Relaxed structures: Pm-3n Nb3Te(111) on P21/m V2O5(001)

1 cell of Nb3Te(111) on 2 of V2O5(001), with [1-10] along [010]; the film is strained by −2.9% and −4.5% in the plane and +3.2% along its normal. The learned potential PET-MAD placed the film on the substrate, for up to three pairs of terminations. DFT then relaxed up to 6 Å on each side of the interface, with the rest of the substrate held and the rest of the film rigid, and the same atoms of each slab alone.

The interface (24 Nb, 60 O, 8 Te and 24 V atoms), relaxed in r2SCAN+rVV10:
116
Lattice="-7.0981 0 0 -3.549 -6.2482 0 0 0 48" pbc="T T F"
O -7.982 -4.368 7.417
O -4.433 -4.368 7.417
O -4.438 -0.365 8.798
O -0.889 -0.365 8.798
V -7.984 -4.764 8.921
V -4.435 -4.764 8.921
O -9.762 -4.739 9.533
O -6.213 -4.739 9.533
O -7.988 -2.866 9.663
O -4.439 -2.866 9.663
V -4.439 -1.341 10.218
V -0.89 -1.341 10.218
O -6.213 -1.039 10.68
O -2.664 -1.039 10.68
O -7.989 -5.428 11.161
O -4.439 -5.428 11.161
V -9.764 -5.114 11.607
V -6.215 -5.114 11.607
O -6.213 -3.585 12.136
O -2.664 -3.585 12.136
O -7.988 -1.719 12.307
O -4.439 -1.719 12.307
V -6.214 -1.681 12.912
V -2.665 -1.681 12.912
O -9.76 -6.097 13.038
O -6.211 -6.097 13.038
O -7.985 -4.295 14.409
O -4.436 -4.295 14.409
O -6.211 -2.102 14.419
O -2.662 -2.102 14.419
O -4.436 -0.3 15.79
O -0.887 -0.3 15.79
V -7.985 -4.694 15.934
V -4.436 -4.694 15.934
O -9.76 -4.689 16.534
O -6.211 -4.689 16.534
O -7.985 -2.823 16.688
O -4.436 -2.823 16.688
V -4.436 -1.274 17.219
V -0.887 -1.274 17.219
O -6.211 -0.961 17.69
O -2.662 -0.961 17.69
O -7.985 -5.398 18.134
O -4.436 -5.398 18.134
V -9.76 -5.086 18.605
V -6.211 -5.086 18.605
O -6.211 -3.537 19.136
O -2.662 -3.537 19.136
O -7.985 -1.671 19.29
O -4.436 -1.671 19.29
V -6.211 -1.665 19.89
V -2.662 -1.665 19.89
O -9.76 -6.059 20.034
O -6.211 -6.059 20.034
O -7.985 -4.258 21.405
O -4.436 -4.258 21.405
O -6.211 -2.064 21.415
O -2.662 -2.064 21.415
O -4.402 -0.273 22.736
V -7.989 -4.551 22.927
V -4.422 -4.59 22.929
O -0.889 -0.263 22.852
O -9.724 -4.7 23.589
O -6.224 -4.681 23.606
O -7.965 -2.797 23.647
O -4.449 -2.808 23.664
V -4.421 -1.211 24.078
V -0.897 -1.252 24.206
O -2.725 -1.111 24.803
O -6.13 -1.009 24.802
O -4.436 -5.437 25.172
O -7.951 -5.499 25.376
V -9.773 -5.32 25.55
V -6.196 -4.999 25.556
O -7.951 -1.719 26.183
O -6.149 -3.52 26.279
O -2.606 -3.656 26.408
V -2.619 -1.737 26.687
V -6.304 -1.51 26.808
O -4.473 -1.574 26.882
O -5.941 -6.082 27.117
O -10.17 -5.932 27.411
Nb -2.409 -4.153 28.377
O -2.205 -2.032 28.499
Nb -4.866 -5.407 28.689
Nb -4.385 -2.321 28.81
O -6.458 -1.91 28.756
Te -7.501 -5.817 29.633
Nb -6.601 -0.419 30.346
Nb -6.415 -3.348 30.358
Nb -2.014 -2.009 30.479
Te -3.815 -4.053 31.143
Nb -5.62 -6.096 31.944
Nb -4.677 -1.361 31.906
Nb -8.238 -4.502 31.988
Te -7.363 -1.903 32.762
Nb -10.053 -5.538 33.536
Nb -5.581 -3.997 33.496
Nb -2.959 -2.448 33.537
Te -7.385 -6.081 34.321
Nb -8.261 -3.473 35.09
Nb -5.618 -1.917 35.092
Nb -1.166 -0.369 35.096
Te -3.837 -4.007 35.88
Nb -9.133 -6.097 36.679
Nb -6.523 -4.55 36.681
Nb -2.964 -1.373 36.672
Te -7.385 -1.929 37.333
Nb -4.668 -5.606 38.192
Nb -9.161 -3.947 38.192
Nb -4.767 -2.479 38.199
Te -7.393 -6.092 39.103
Nb -6.626 -3.404 39.67
Nb -1.934 -1.868 39.668
Nb -6.532 -0.541 39.684
Te -3.838 -4.03 40.62

The strained slab of Pm-3n Nb3Te(111) alone (24 Nb and 8 Te atoms), relaxed in r2SCAN+rVV10:
32
Lattice="-7.0981 0 0 -3.549 -6.2482 0 0 0 25.6" pbc="T T F"
Nb -5.036 -5.352 6.914
Nb -2.525 -4.252 6.928
Nb -4.758 -2.59 6.929
Te -7.651 -6.161 7.494
Nb -6.73 -3.494 8.388
Nb -2.31 -2.072 8.396
Nb -6.854 -0.412 8.398
Te -4.114 -4.074 9.276
Nb -5.918 -6.174 9.944
Nb -8.517 -4.631 9.945
Nb -4.988 -1.438 9.938
Te -7.659 -1.998 10.724
Nb -3.234 -5.629 11.536
Nb -5.872 -4.085 11.538
Nb -3.236 -2.536 11.54
Te -7.662 -6.167 12.325
Nb -8.537 -3.559 13.094
Nb -5.895 -2.003 13.095
Nb -1.442 -0.455 13.099
Te -4.114 -4.092 13.884
Nb -9.41 -6.182 14.682
Nb -6.799 -4.636 14.685
Nb -3.241 -1.459 14.675
Te -7.661 -2.014 15.336
Nb -4.945 -5.692 16.195
Nb -2.34 -4.033 16.196
Nb -5.043 -2.564 16.203
Te -7.669 -6.177 17.106
Nb -6.903 -3.49 17.673
Nb -2.211 -1.954 17.672
Nb -6.808 -0.626 17.688
Te -4.115 -4.116 18.624
